Relaxed point defects in NdCdAsO (R-3m)

Each is one defect in a periodic cell, named by the atoms that it adds and removes. Nearby atoms may have rearranged, and its site needn't be the most stable one. Unless it was free, the lattice is the bulk crystal's, which may come from another functional.

One O vacancy (As14Cd14Nd14O13, charge +1, atomic moments summing to 0.4 μB), loosely relaxed in r2SCAN:
55
Lattice="8.4061 7.2799 0 -2.1015 10.9198 0 0 4.8532 10.8172" pbc="T T T"
O -0.058 4.902 0.809
O 4.274 12.162 0.807
O 6.291 15.696 0.8
O 4.247 4.835 0.866
O 2.072 8.457 0.871
O 6.296 8.537 0.861
O -0.001 12.124 0.886
Nd -0.004 2.426 1.436
Nd 2.105 6.084 1.44
Nd 0.026 9.715 1.439
Nd 4.229 9.705 1.441
Nd 2.111 13.362 1.44
Nd 4.207 16.978 1.434
Nd 6.308 13.352 1.465
As 2.082 3.641 3.443
As 4.219 7.277 3.449
As 6.299 18.2 3.447
As -0.015 7.301 3.473
As 2.103 10.929 3.451
As 6.302 10.924 3.466
As 4.209 14.559 3.471
Cd -0.008 4.867 4.442
Cd 2.121 8.493 4.429
Cd -0.005 12.125 4.436
Cd 2.084 15.758 4.431
Cd 6.31 8.493 4.451
Cd 4.199 12.127 4.469
Cd 6.287 15.786 4.467
Cd -0.016 7.336 6.358
Cd 4.264 7.251 6.356
Cd 2.086 10.931 6.376
Cd 6.299 10.889 6.383
Cd -0.044 14.514 6.36
Cd 4.233 14.562 6.379
Cd 6.309 18.198 6.366
As -0.013 4.892 7.326
As 2.155 8.469 7.323
As 2.068 15.724 7.324
As -0.03 12.103 7.43
As 4.203 12.123 7.36
As 6.3 15.807 7.446
As 4.236 19.382 7.434
Nd 0.158 9.597 9.335
Nd 4.028 16.879 9.339
Nd 6.297 20.814 9.333
Nd 2.092 6.06 9.402
Nd 4.228 9.7 9.389
Nd 2.076 13.304 9.392
Nd 6.269 13.366 9.386
O 0.047 7.266 9.955
O 2.151 10.871 9.96
O 6.316 10.987 9.955
O 4.129 14.531 9.962
O -0.007 14.596 9.957
O 2.06 18.164 9.96

One As vacancy (As13Cd14Nd14O14, charge -3), relaxed in r2SCAN:
55
Lattice="8.4061 7.2799 0 -2.1015 10.9198 0 0 4.8532 10.8172" pbc="T T T"
O 0.109 12.19 0.806
O 0.037 4.898 0.875
O 4.256 4.851 0.924
O 2.161 8.465 0.889
O 6.306 8.592 0.868
O 4.17 12.122 0.893
O 6.356 15.758 0.873
Nd 0 2.484 1.391
Nd 0.068 9.679 1.388
Nd 4.209 9.739 1.446
Nd 2.121 13.362 1.436
Nd 2.168 6.038 1.48
Nd 6.355 13.373 1.483
Nd 4.369 17.094 1.484
As 0.124 7.236 3.495
As 4.385 7.352 3.546
As 6.187 11.036 3.496
As -0.001 14.26 3.541
As 4.317 14.692 3.54
As 1.668 11.112 3.602
Cd -1.418 11.293 3.568
Cd 2.21 8.634 4.348
Cd 0.064 4.778 4.398
Cd 6.679 8.548 4.353
Cd 3.997 12.191 4.374
Cd 2.022 15.763 4.352
Cd 6.501 16.041 4.358
Cd 1.933 10.995 6.329
Cd 0.023 14.355 6.285
Cd 6.352 18.231 6.319
Cd 0.009 7.292 6.37
Cd 4.301 7.303 6.377
Cd 6.273 10.887 6.367
Cd 4.314 14.619 6.365
As 0.035 4.815 7.312
As 2.147 8.52 7.334
As 4.167 12.132 7.332
As 2.105 15.737 7.312
As 6.353 15.78 7.523
As 4.231 19.424 7.526
As -0.037 12.107 7.591
Nd 2.129 6.073 9.359
Nd 0.009 9.735 9.391
Nd 4.242 9.709 9.437
Nd 2.12 13.313 9.392
Nd 6.313 13.373 9.378
Nd 4.223 17.007 9.396
Nd 6.307 20.607 9.389
O 0.051 7.229 9.934
O 0.046 14.609 9.94
O 2.184 10.903 10.01
O 6.334 10.993 10.031
O 4.191 14.554 9.982
O 2.124 18.229 9.955
O 6.291 18.18 10.028

One As vacancy (As13Cd14Nd14O14, charge +1), loosely relaxed in r2SCAN:
55
Lattice="8.4061 7.2799 0 -2.1015 10.9198 0 0 4.8532 10.8172" pbc="T T T"
O 4.198 4.845 0.862
O 0.008 4.869 0.865
O 2.127 8.492 0.867
O 6.388 8.452 0.881
O -0.078 12.091 0.877
O 4.212 12.13 0.901
O 6.316 15.898 0.888
Nd 0.006 2.505 1.356
Nd 6.247 6.03 1.375
Nd 2.107 6.07 1.434
Nd 0.085 9.686 1.359
Nd 4.225 9.706 1.439
Nd 2.111 13.351 1.445
Nd 6.319 13.352 1.451
As 2.035 3.529 3.493
As 4.339 7.272 3.501
As -0.027 7.407 3.487
As 6.299 10.8 3.496
As 1.966 11.004 3.5
As 4.306 14.66 3.487
Cd -0.042 4.908 4.411
Cd 6.675 8.277 4.4
Cd 2.196 8.525 4.413
Cd -0.418 11.915 4.374
Cd 4.185 12.158 4.439
Cd 2.068 15.71 4.429
Cd 6.326 16.226 4.366
Cd -0.001 7.295 6.343
Cd 4.231 7.276 6.359
Cd 2.072 10.939 6.35
Cd 6.305 10.892 6.357
Cd -0.004 14.544 6.355
Cd 4.236 14.582 6.35
Cd 6.308 18.187 6.487
As -0.005 4.85 7.344
As 2.108 8.489 7.34
As 4.203 12.126 7.331
As 2.109 15.759 7.348
As -0.01 12.131 7.369
As 6.314 15.764 7.372
As 4.212 19.399 7.369
Nd 2.08 6.052 9.367
Nd -0.012 9.73 9.359
Nd 4.163 9.678 9.351
Nd 2.118 13.334 9.36
Nd 6.308 13.321 9.375
Nd 4.189 16.971 9.402
Nd 6.295 20.636 9.39
O -0.006 7.309 9.921
O 6.258 10.895 9.924
O 0.035 14.547 9.918
O 2.11 10.922 9.97
O 4.228 14.547 9.979
O 2.079 18.177 9.981
O 6.295 18.234 10.002

One As vacancy (As13Cd14Nd14O14, charge -1), loosely relaxed in r2SCAN:
55
Lattice="8.4061 7.2799 0 -2.1015 10.9198 0 0 4.8532 10.8172" pbc="T T T"
O 6.299 15.719 0.793
O 0.028 4.827 0.881
O 4.2 4.829 0.894
O 2.149 8.464 0.888
O 6.353 8.495 0.885
O -0.046 12.113 0.886
O 4.192 12.11 0.922
Nd 4.175 16.958 1.348
Nd 0.01 2.45 1.366
Nd 0.08 9.699 1.355
Nd 4.223 9.695 1.445
Nd 2.109 13.344 1.448
Nd 6.328 13.346 1.446
Nd 2.106 6.057 1.457
As 2.045 3.496 3.527
As -0.011 7.392 3.491
As 6.286 10.802 3.526
As 4.353 14.675 3.508
As 4.418 7.284 3.556
As 1.894 11.033 3.556
Cd 6.345 16.618 3.733
Cd -0.639 11.85 4.254
Cd -0.037 4.907 4.411
Cd 6.799 8.314 4.44
Cd 2.216 8.524 4.392
Cd 2.095 15.698 4.429
Cd 4.164 12.163 4.45
Cd -0.089 7.347 6.289
Cd 4.336 14.627 6.312
Cd 4.268 7.281 6.393
Cd 6.29 10.83 6.407
Cd 2.01 10.959 6.373
Cd -0.002 14.468 6.364
Cd 6.282 18.223 6.486
As -0.004 4.858 7.313
As 2.096 8.475 7.315
As 4.188 12.143 7.317
As 2.127 15.726 7.324
As -0.007 12.125 7.527
As 6.318 15.802 7.462
As 4.167 19.394 7.578
Nd 6.289 20.581 9.34
Nd 2.101 6.053 9.37
Nd -0.018 9.714 9.378
Nd 4.163 9.684 9.39
Nd 2.113 13.321 9.382
Nd 6.299 13.354 9.368
Nd 4.211 16.961 9.416
O 0.021 7.26 9.937
O 6.251 10.976 9.923
O 0.061 14.603 9.922
O 2.125 10.911 10.001
O 4.216 14.533 9.994
O 6.305 18.132 10.006
O 2.04 18.167 9.996

One As vacancy (As13Cd14Nd14O14, charge -2, atomic moments summing to 0.5 μB), loosely relaxed in r2SCAN:
55
Lattice="8.4061 7.2799 0 -2.1015 10.9198 0 0 4.8532 10.8172" pbc="T T T"
O 0.073 12.173 0.81
O 0.028 4.901 0.88
O 4.254 4.851 0.917
O 2.124 8.476 0.891
O 6.313 8.545 0.86
O 4.174 12.127 0.91
O 6.336 15.827 0.882
Nd -0.005 2.485 1.37
Nd 0.065 9.698 1.371
Nd 4.202 9.729 1.436
Nd 2.109 13.358 1.425
Nd 4.256 17.026 1.415
Nd 2.143 6.051 1.475
Nd 6.342 13.376 1.492
As 2.075 3.414 3.534
As 0.058 7.315 3.512
As 4.379 7.322 3.533
As 6.209 10.96 3.493
As 4.335 14.71 3.541
As 1.775 11.084 3.573
Cd -1.081 11.535 3.762
Cd 6.753 8.393 4.199
Cd 0.021 4.833 4.402
Cd 2.208 8.599 4.386
Cd 4.065 12.201 4.42
Cd 2.043 15.737 4.394
Cd 6.453 16.186 4.377
Cd 6.282 10.846 6.339
Cd 1.946 11.003 6.335
Cd 0.005 14.376 6.307
Cd -0.022 7.302 6.38
Cd 4.293 7.294 6.371
Cd 4.318 14.62 6.38
Cd 6.372 18.175 6.386
As 0.014 4.812 7.311
As 2.134 8.515 7.322
As 4.18 12.121 7.32
As 2.103 15.728 7.313
As 4.247 19.388 7.458
As -0.028 12.107 7.585
As 6.339 15.758 7.575
Nd 2.117 6.069 9.348
Nd -0.008 9.738 9.387
Nd 4.227 9.697 9.407
Nd 2.113 13.312 9.387
Nd 6.303 13.353 9.373
Nd 4.213 16.996 9.41
Nd 6.303 20.606 9.386
O 0.051 7.225 9.925
O 0.036 14.604 9.933
O 2.187 10.901 10.015
O 6.299 10.946 9.976
O 4.172 14.536 9.986
O 2.111 18.223 9.952
O 6.279 18.205 10.045

One Nd vacancy (As14Cd14Nd13O14, charge -3), loosely relaxed in r2SCAN:
55
Lattice="8.4061 7.2799 0 -2.1015 10.9198 0 0 4.8532 10.8172" pbc="T T T"
O 0.5 4.553 0.801
O 3.708 11.865 0.807
O 6.327 16.354 0.784
O 4.173 4.886 0.881
O 2.137 8.508 0.877
O 6.298 8.454 0.883
O 0.003 12.141 0.871
Nd 0.038 2.392 1.421
Nd 2.143 6.055 1.421
Nd 6.322 6.113 1.425
Nd 4.176 9.702 1.428
Nd 0.026 9.755 1.418
Nd 2.066 13.349 1.411
As -0.002 7.277 3.403
As 6.304 10.927 3.374
As 4.2 14.578 3.387
As 2.109 3.641 3.549
As 4.194 7.298 3.52
As 2.082 10.933 3.538
As 6.309 18.218 3.554
Cd 4.242 12.165 4.337
Cd 6.307 15.728 4.349
Cd -0.046 4.862 4.356
Cd 6.296 8.547 4.449
Cd 2.042 8.474 4.459
Cd -0.007 12.139 4.537
Cd 2.146 15.767 4.456
Cd -0.009 7.246 6.321
Cd 6.318 10.906 6.295
Cd 4.214 14.576 6.295
Cd 4.184 7.312 6.394
Cd 2.112 10.917 6.379
Cd 0.034 14.573 6.397
Cd 6.298 18.184 6.411
As 4.226 12.138 7.299
As 0.002 4.812 7.372
As 2.052 8.49 7.408
As 0.012 12.131 7.422
As 6.314 15.739 7.365
As 2.145 15.801 7.401
As 4.195 19.419 7.399
Nd 2.088 6.055 9.376
Nd 4.157 9.729 9.394
Nd 6.295 13.298 9.393
Nd 2.136 13.367 9.39
Nd -0.073 9.727 9.481
Nd 4.254 17.012 9.476
Nd 6.297 20.549 9.465
O 6.296 18.193 9.847
O -0.057 7.171 9.939
O 6.198 10.906 9.935
O 2.142 11.02 9.932
O 4.267 14.481 9.937
O 0.124 14.591 9.932
O 2.036 18.298 9.934

One Cd vacancy (As14Cd13Nd14O14, charge -2), loosely relaxed in r2SCAN:
55
Lattice="8.4061 7.2799 0 -2.1015 10.9198 0 0 4.8532 10.8172" pbc="T T T"
O 4.2 4.836 0.839
O 2.111 8.478 0.837
O 6.271 8.529 0.804
O 0.037 12.158 0.82
O 6.311 15.739 0.826
O 0.01 4.872 0.857
O 4.199 12.134 0.863
Nd 0.01 2.432 1.42
Nd 2.122 6.067 1.424
Nd 0.004 9.717 1.412
Nd 4.206 9.712 1.413
Nd 2.121 13.356 1.429
Nd 4.227 17.006 1.402
Nd 6.323 13.355 1.462
As 6.3 18.214 3.229
As 2.091 3.596 3.478
As -0.032 7.326 3.481
As 4.253 7.302 3.469
As 6.294 10.873 3.485
As 2.044 10.966 3.49
As 4.248 14.609 3.49
Cd -0.009 4.865 4.436
Cd 2.121 8.495 4.435
Cd 4.195 12.144 4.433
Cd 2.081 15.769 4.441
Cd 6.483 8.388 4.577
Cd -0.199 12.03 4.594
Cd 6.314 15.999 4.585
Cd -0.066 7.299 6.42
Cd 4.268 7.322 6.423
Cd 6.283 10.823 6.425
Cd 2.041 10.965 6.419
Cd 0.011 14.477 6.423
Cd 4.281 14.589 6.421
As -0.01 4.837 7.336
As 2.111 8.479 7.344
As -0.136 12.038 7.344
As 2.099 15.762 7.344
As 6.309 15.926 7.328
As 4.359 19.3 7.32
As 4.201 12.127 7.352
Nd 4.225 9.679 9.346
Nd 2.05 13.31 9.344
Nd 6.277 13.39 9.326
Nd 6.281 20.578 9.34
Nd 2.097 6.062 9.359
Nd -0.03 9.716 9.355
Nd 4.21 16.978 9.356
O 0 7.274 9.94
O 2.088 10.914 9.942
O 6.302 10.902 9.93
O -0.013 14.561 9.934
O 4.192 14.577 9.932
O 2.12 18.202 9.937
O 6.299 18.178 9.997

One interstitial O atom (As14Cd14Nd14O15, charge -2), relaxed in r2SCAN:
57
Lattice="8.4061 7.2799 0 -2.1015 10.9198 0 0 4.8532 10.8172" pbc="T T T"
O -0.005 7.277 0.014
O 0.017 4.697 0.908
O 4.271 4.798 0.869
O 6.305 8.49 0.879
O 2.235 8.576 0.898
O 4.108 12.096 0.87
O 0.015 12.211 0.869
O 6.165 15.846 0.899
Nd 0.024 2.384 1.406
Nd 6.256 6.075 1.409
Nd 1.928 6.176 1.365
Nd 0.006 9.495 1.357
Nd 4.241 9.748 1.407
Nd 2.111 13.35 1.41
Nd 6.487 13.454 1.366
As 2.102 3.698 3.447
As 2.066 10.903 3.442
As 6.3 10.953 3.44
As 6.296 18.175 3.44
As 0.002 7.284 3.544
As 4.172 7.282 3.462
As 4.232 14.546 3.451
Cd 6.289 8.506 4.413
Cd 4.175 12.122 4.43
Cd -0.024 12.162 4.359
Cd 2.139 15.77 4.437
Cd -0.021 4.828 4.489
Cd 2.112 8.496 4.503
Cd 6.293 15.767 4.496
Cd 2.105 10.923 6.319
Cd 0.016 14.581 6.324
Cd 6.292 18.194 6.313
Cd 4.215 7.264 6.4
Cd 6.264 10.919 6.376
Cd 4.226 14.565 6.382
Cd 0.017 7.248 6.46
As -0.005 12.127 7.279
As -0.005 4.791 7.369
As 2.105 8.515 7.375
As 4.168 12.141 7.36
As 2.102 15.736 7.372
As 6.333 15.787 7.374
As 4.23 19.406 7.354
Nd 2.073 6.105 9.406
Nd 4.245 9.694 9.405
Nd 1.926 13.241 9.449
Nd 6.288 13.338 9.4
Nd 4.158 16.939 9.406
Nd 6.469 20.519 9.449
Nd -0.01 9.907 9.458
O -0.021 7.205 9.942
O 2.233 10.847 9.914
O 6.235 10.97 9.942
O 4.277 14.581 9.939
O -0.018 14.709 9.908
O 6.167 18.113 9.921
O 2.096 18.199 9.931

One interstitial As atom (As15Cd14Nd14O14, charge +1), relaxed in r2SCAN:
57
Lattice="8.4061 7.2799 0 -2.1015 10.9198 0 0 4.8532 10.8172" pbc="T T T"
O 2.138 8.488 0.843
O 6.28 8.471 0.839
O 4.185 12.107 0.846
O 0.001 4.815 0.871
O 4.199 4.854 0.856
O 0.028 12.12 0.869
O 6.297 15.753 0.853
Nd 4.213 9.688 1.311
Nd 0.016 2.401 1.41
Nd 2.11 6.045 1.42
Nd 0.035 9.684 1.402
Nd 6.294 13.328 1.407
Nd 2.111 13.358 1.411
Nd 4.227 16.993 1.388
As 2.028 3.659 3.448
As -0.084 7.253 3.374
As 4.179 14.659 3.418
As 6.415 18.138 3.392
As 4.216 7.165 3.515
As 6.397 10.927 3.467
As 2.048 10.979 3.512
As 4.207 9.73 4.184
Cd 1.878 8.335 4.546
Cd 6.541 8.324 4.524
Cd -0.045 12.2 4.525
Cd 4.275 12.402 4.536
Cd 2.046 15.666 4.528
Cd 6.303 15.761 4.499
Cd 0.02 4.91 4.561
Cd 4.207 7.265 6.405
Cd 2.105 10.904 6.413
Cd 6.29 10.874 6.444
Cd -0.02 14.539 6.403
Cd 6.379 18.169 6.445
Cd -0.035 7.235 6.488
Cd 4.17 14.609 6.462
As -0.006 4.808 7.393
As 2.084 8.461 7.378
As 0.018 12.125 7.403
As 4.203 12.14 7.367
As 2.053 15.762 7.393
As 6.299 15.757 7.367
As 4.235 19.356 7.372
Nd 2.084 6.041 9.398
Nd -0.015 9.681 9.408
Nd 4.185 9.687 9.385
Nd 2.09 13.324 9.365
Nd 6.293 13.319 9.364
Nd 4.18 16.972 9.369
Nd 6.299 20.59 9.391
O 4.208 14.56 9.832
O -0.004 7.25 9.946
O 2.094 10.892 9.949
O 6.292 10.894 9.927
O -0.009 14.537 9.946
O 2.096 18.212 9.945
O 6.307 18.171 9.95

One interstitial As atom (As15Cd14Nd14O14, charge +3), loosely relaxed in r2SCAN:
57
Lattice="8.4061 7.2799 0 -2.1015 10.9198 0 0 4.8532 10.8172" pbc="T T T"
O -0.036 4.85 0.798
O 4.166 4.811 0.841
O 2.085 8.492 0.796
O 6.33 8.473 0.801
O -0.006 12.149 0.797
O 4.268 12.114 0.83
O 6.291 15.827 0.813
Nd 0.001 2.421 1.22
Nd 2.043 6.083 1.33
Nd 4.226 9.648 1.328
Nd 0.036 9.753 1.31
Nd 6.316 13.392 1.342
Nd 4.186 16.968 1.348
Nd 2.139 13.326 1.357
As 4.052 7.133 3.343
As 2.313 10.884 3.344
As 1.971 3.588 3.427
As -0.102 7.509 3.379
As 6.402 10.863 3.447
As 4.174 14.556 3.418
As 6.326 18.297 3.466
Cd 2.089 8.497 4.433
As 0.009 2.451 4.508
Cd 0.011 5.249 4.479
Cd 5.977 8.281 4.487
Cd 0.317 11.9 4.493
Cd 4.271 12.166 4.516
Cd 2.075 15.696 4.521
Cd 6.185 15.806 4.517
Cd 4.195 14.542 6.349
Cd 4.098 7.213 6.4
Cd -0.026 7.405 6.408
Cd 2.219 10.867 6.397
Cd 6.285 10.915 6.453
Cd 0.006 14.558 6.494
Cd 6.292 18.173 6.459
As -0.007 4.911 7.265
As 2.095 8.49 7.35
As 0.05 12.081 7.261
As 2.121 15.738 7.339
As 4.138 19.37 7.271
As 4.214 12.145 7.356
As 6.252 15.758 7.358
Nd 2.101 6.063 9.314
Nd -0.031 9.716 9.312
Nd 2.088 13.327 9.33
Nd 6.28 13.325 9.316
Nd 6.273 20.637 9.34
Nd 4.169 9.675 9.367
Nd 4.2 16.971 9.359
O -0.009 7.287 9.808
O 2.078 10.913 9.887
O 6.281 10.892 9.886
O 4.193 14.534 9.887
O -0.018 14.557 9.857
O 2.12 18.169 9.902
O 6.295 18.257 9.88

One interstitial As atom (As15Cd14Nd14O14, charge -1), loosely relaxed in r2SCAN:
57
Lattice="8.4061 7.2799 0 -2.1015 10.9198 0 0 4.8532 10.8172" pbc="T T T"
O 2.09 10.711 0.361
O 4.474 4.603 0.921
As 1.075 7.579 0.916
O 6.263 8.443 0.897
O 4.423 12.152 0.916
O -0.105 12.457 0.914
O 6.203 15.834 0.923
O -0.203 4.56 0.965
Nd 4.186 9.847 1.432
Nd -0.116 10.115 1.399
Nd 2.241 13.012 1.382
Nd 6.405 13.395 1.415
Nd 4.202 16.939 1.449
Nd -0.171 2.337 1.467
Nd 2.257 5.186 1.474
As 0.16 7.249 3.192
As 4.181 7.249 3.359
As 4.259 14.469 3.541
As 2.086 10.811 3.588
As 6.262 10.953 3.55
As 6.279 18.191 3.563
As 0.083 14.313 3.713
Cd 0.074 4.804 4.415
Cd 6.264 8.495 4.429
Cd 6.381 15.726 4.389
Cd 2.165 15.767 4.422
Cd 2.104 8.356 4.513
Cd 4.135 12.082 4.581
Cd 0.004 11.932 4.678
Cd 4.294 7.332 6.244
Cd 6.206 10.973 6.442
Cd 4.181 14.504 6.406
Cd 0.05 7.269 6.46
Cd 2.114 10.923 6.472
Cd 0.048 14.497 6.481
Cd 6.372 18.243 6.509
As -0.004 4.839 7.246
As 2.164 8.462 7.27
As 6.329 15.749 7.257
As 2.118 15.888 7.312
As 4.247 19.424 7.351
As 0.087 12.114 7.612
As 4.104 12.144 7.587
Nd 2.087 6.276 9.433
Nd 4.327 9.531 9.409
Nd 6.278 13.28 9.409
Nd 4.25 16.982 9.424
Nd -0.035 9.592 9.48
Nd 2.002 14.01 9.481
Nd 6.316 20.644 9.465
O -0.114 7.198 9.929
O 4.359 14.61 9.941
O -0.316 14.919 9.9
O 2.244 18.16 9.9
O 6.289 18.228 9.947
O 6.335 10.922 9.961
O 2.152 9.596 10.115

One interstitial As atom (As15Cd14Nd14O14, charge -3), loosely relaxed in r2SCAN:
57
Lattice="8.4061 7.2799 0 -2.1015 10.9198 0 0 4.8532 10.8172" pbc="T T T"
O 1.569 3.972 0.604
O 4.359 4.949 0.928
O 6.262 8.432 0.936
O 2.126 8.493 0.906
O 0.027 11.96 0.911
O 6.343 16.006 0.908
O 3.622 12.057 0.958
Nd 0.07 2.373 1.386
Nd 2.321 6.03 1.422
Nd 6.339 6.174 1.442
Nd 0.067 9.666 1.435
Nd 4.238 9.823 1.393
Nd 1.809 13.449 1.392
Nd 5.704 13.714 1.472
As -0.083 7.16 3.226
As 6.281 10.998 3.397
As 4.197 7.315 3.476
As 6.31 18.172 3.518
As 2.067 10.905 3.566
As 4.019 14.614 3.612
As 2.041 3.574 3.655
Cd 1.974 8.413 4.337
Cd 6.317 8.569 4.405
Cd -0.041 4.861 4.466
Cd 4.172 12.127 4.488
Cd 6.306 15.681 4.474
Cd -0.011 12.056 4.584
Cd 1.959 15.827 4.558
Cd -0.001 7.242 6.331
Cd 4.334 7.209 6.316
Cd 6.28 10.919 6.261
Cd 2.093 10.88 6.421
Cd 6.345 18.176 6.369
Cd 0.002 14.4 6.495
Cd 4.26 14.527 6.456
As 2.208 8.353 7.182
As -0.017 4.808 7.306
As 6.373 15.775 7.336
As 4.257 19.406 7.279
As 4.225 12.075 7.382
As 2.127 15.714 7.388
As -0.027 11.978 7.606
Nd 0.647 9.367 9.409
Nd 2.127 13.308 9.432
Nd 6.291 13.51 9.446
Nd 0.024 16.828 9.394
Nd 6.147 20.757 9.421
Nd 4.47 9.65 9.459
Nd 4.019 17.088 9.496
O 0.133 6.858 9.892
O 2.353 11 9.94
O 6.331 11.111 9.933
O 0.032 14.505 9.948
O 4.092 14.486 9.941
O 1.88 18.255 9.898
O 4.636 19.206 10.37
As 6.629 16.461 10.741

One interstitial As atom (As15Cd14Nd14O14, charge +2, atomic moments summing to 0.6 μB), relaxed in r2SCAN:
57
Lattice="8.4061 7.2799 0 -2.1015 10.9198 0 0 4.8532 10.8172" pbc="T T T"
O 2.136 8.478 0.849
O 6.287 8.484 0.843
O 4.182 12.11 0.848
O 6.297 15.759 0.844
O -0.013 4.81 0.875
O 4.198 4.871 0.855
O 0.045 12.113 0.87
Nd 4.209 9.693 1.297
Nd 0.03 2.397 1.403
Nd 2.1 6.04 1.403
Nd 0.029 9.666 1.388
Nd 6.277 13.342 1.389
Nd 2.115 13.371 1.398
Nd 4.235 17.006 1.372
As -0.116 7.197 3.375
As 4.146 14.715 3.416
As 6.462 18.142 3.385
As 2.049 3.64 3.454
As 4.222 7.254 3.503
As 2.118 10.921 3.492
As 6.303 10.895 3.459
As 4.208 9.726 4.343
Cd 1.835 8.29 4.54
Cd 6.586 8.293 4.53
Cd 0.003 12.174 4.542
Cd 4.252 12.46 4.525
Cd 2.02 15.719 4.544
Cd 6.299 15.765 4.498
Cd 0.006 4.852 4.559
Cd 4.207 7.251 6.438
Cd 2.098 10.903 6.438
Cd -0.012 14.535 6.401
Cd -0.061 7.224 6.479
Cd 6.303 10.892 6.473
Cd 4.174 14.635 6.464
Cd 6.398 18.155 6.451
As 2.071 8.454 7.345
As 4.201 12.154 7.341
As 4.244 19.357 7.34
As 0.007 4.807 7.386
As 0.022 12.128 7.397
As 2.055 15.756 7.399
As 6.299 15.757 7.38
Nd 2.094 6.043 9.401
Nd -0.02 9.674 9.406
Nd 4.183 9.697 9.384
Nd 2.088 13.317 9.367
Nd 6.299 13.327 9.363
Nd 4.179 16.978 9.367
Nd 6.299 20.594 9.381
O 0.008 7.245 9.944
O 2.088 10.889 9.938
O 6.294 10.904 9.914
O -0.004 14.531 9.938
O 4.202 14.559 9.855
O 2.1 18.225 9.934
O 6.299 18.177 9.938

One interstitial As atom (As15Cd14Nd14O14, charge -2, atomic moments summing to 0.6 μB), loosely relaxed in r2SCAN:
57
Lattice="8.4061 7.2799 0 -2.1015 10.9198 0 0 4.8532 10.8172" pbc="T T T"
O 1.554 3.979 0.613
O 4.368 4.935 0.928
O 6.257 8.428 0.936
O 2.114 8.475 0.901
O 0.029 11.949 0.9
O 6.335 15.994 0.908
O 3.636 12.068 0.962
Nd 0.093 2.328 1.376
Nd 2.338 6.026 1.428
Nd 6.334 6.175 1.447
Nd 0.061 9.654 1.435
Nd 4.211 9.804 1.395
Nd 1.798 13.435 1.399
Nd 5.68 13.725 1.457
As -0.096 7.178 3.29
As 6.274 11.025 3.312
As 4.202 7.326 3.476
As 6.319 18.172 3.523
As 2.03 3.578 3.649
As 2.072 10.906 3.558
As 4.027 14.635 3.65
Cd 1.984 8.421 4.351
Cd 6.333 8.587 4.375
Cd -0.054 4.855 4.467
Cd 4.173 12.135 4.481
Cd 6.3 15.709 4.497
Cd 0.001 12.064 4.587
Cd 1.938 15.841 4.559
Cd 6.299 10.925 6.247
Cd 4.347 7.22 6.308
Cd -0.018 7.271 6.367
Cd 2.093 10.874 6.407
Cd 6.357 18.163 6.374
Cd -0.002 14.401 6.486
Cd 4.24 14.532 6.483
As 2.218 8.353 7.193
As -0.019 4.82 7.295
As 4.238 12.068 7.348
As 4.271 19.422 7.251
As 2.115 15.723 7.382
As 6.346 15.79 7.443
As -0.018 11.978 7.596
Nd 0.679 9.385 9.415
Nd 2.124 13.307 9.426
Nd 0.023 16.814 9.381
Nd 6.155 20.76 9.412
Nd 4.488 9.64 9.453
Nd 6.284 13.474 9.45
Nd 3.981 17.081 9.489
O 0.13 6.86 9.884
O 2.382 10.994 9.935
O 6.338 11.098 9.935
O 0.031 14.495 9.948
O 4.088 14.487 9.94
O 1.874 18.251 9.905
O 4.645 19.192 10.345
As 6.631 16.432 10.748

One interstitial Nd atom (As14Cd14Nd15O14, charge +3), loosely relaxed in r2SCAN:
57
Lattice="8.4061 7.2799 0 -2.1015 10.9198 0 0 4.8532 10.8172" pbc="T T T"
O 6.283 15.761 0.843
O -0.022 4.82 0.851
O 4.191 4.853 0.866
O 2.141 8.449 0.89
O 6.308 8.498 0.866
O 0.056 12.119 0.866
O 4.184 12.069 0.867
Nd 0.034 2.419 1.402
Nd 2.099 6.017 1.408
Nd 6.32 6.086 1.36
Nd 0.029 9.665 1.386
Nd 4.223 9.679 1.374
Nd 2.116 13.344 1.407
Nd 6.273 13.322 1.368
As 6.477 18.097 3.346
As 2.095 3.623 3.421
As -0.176 7.156 3.353
As 4.177 14.741 3.358
As 6.279 10.868 3.55
As 4.194 7.308 3.566
As 2.154 10.907 3.557
Cd 1.808 8.331 4.228
Cd 6.583 8.297 4.262
Cd 4.236 12.437 4.27
Cd 0.022 4.808 4.444
Cd 0.002 12.144 4.427
Cd 2.057 15.735 4.442
Cd 6.296 15.755 4.497
Nd 4.197 9.687 5.392
Cd -0.027 7.267 6.34
Cd 0.004 14.523 6.283
Cd 4.247 14.554 6.356
Cd 6.309 18.135 6.354
Cd 4.167 6.923 6.539
Cd 1.83 11.062 6.523
Cd 6.591 11.033 6.563
As 2.119 8.492 7.236
As 4.215 12.063 7.225
As 4.154 19.374 7.224
As 0.173 4.92 7.43
As -0.171 12.186 7.445
As 2.12 15.532 7.434
As 6.314 15.739 7.365
Nd -0.034 9.663 9.388
Nd 4.18 9.68 9.42
Nd 2.084 13.277 9.42
Nd 6.31 13.341 9.384
Nd 4.192 16.937 9.381
Nd 0.024 16.96 9.418
Nd 6.275 20.616 9.412
O 0.019 7.262 9.939
O 2.096 10.868 9.925
O 6.261 10.91 9.891
O 4.216 14.509 9.926
O 2.118 18.208 9.92
O 6.251 18.161 9.92
O 0.022 14.519 9.953
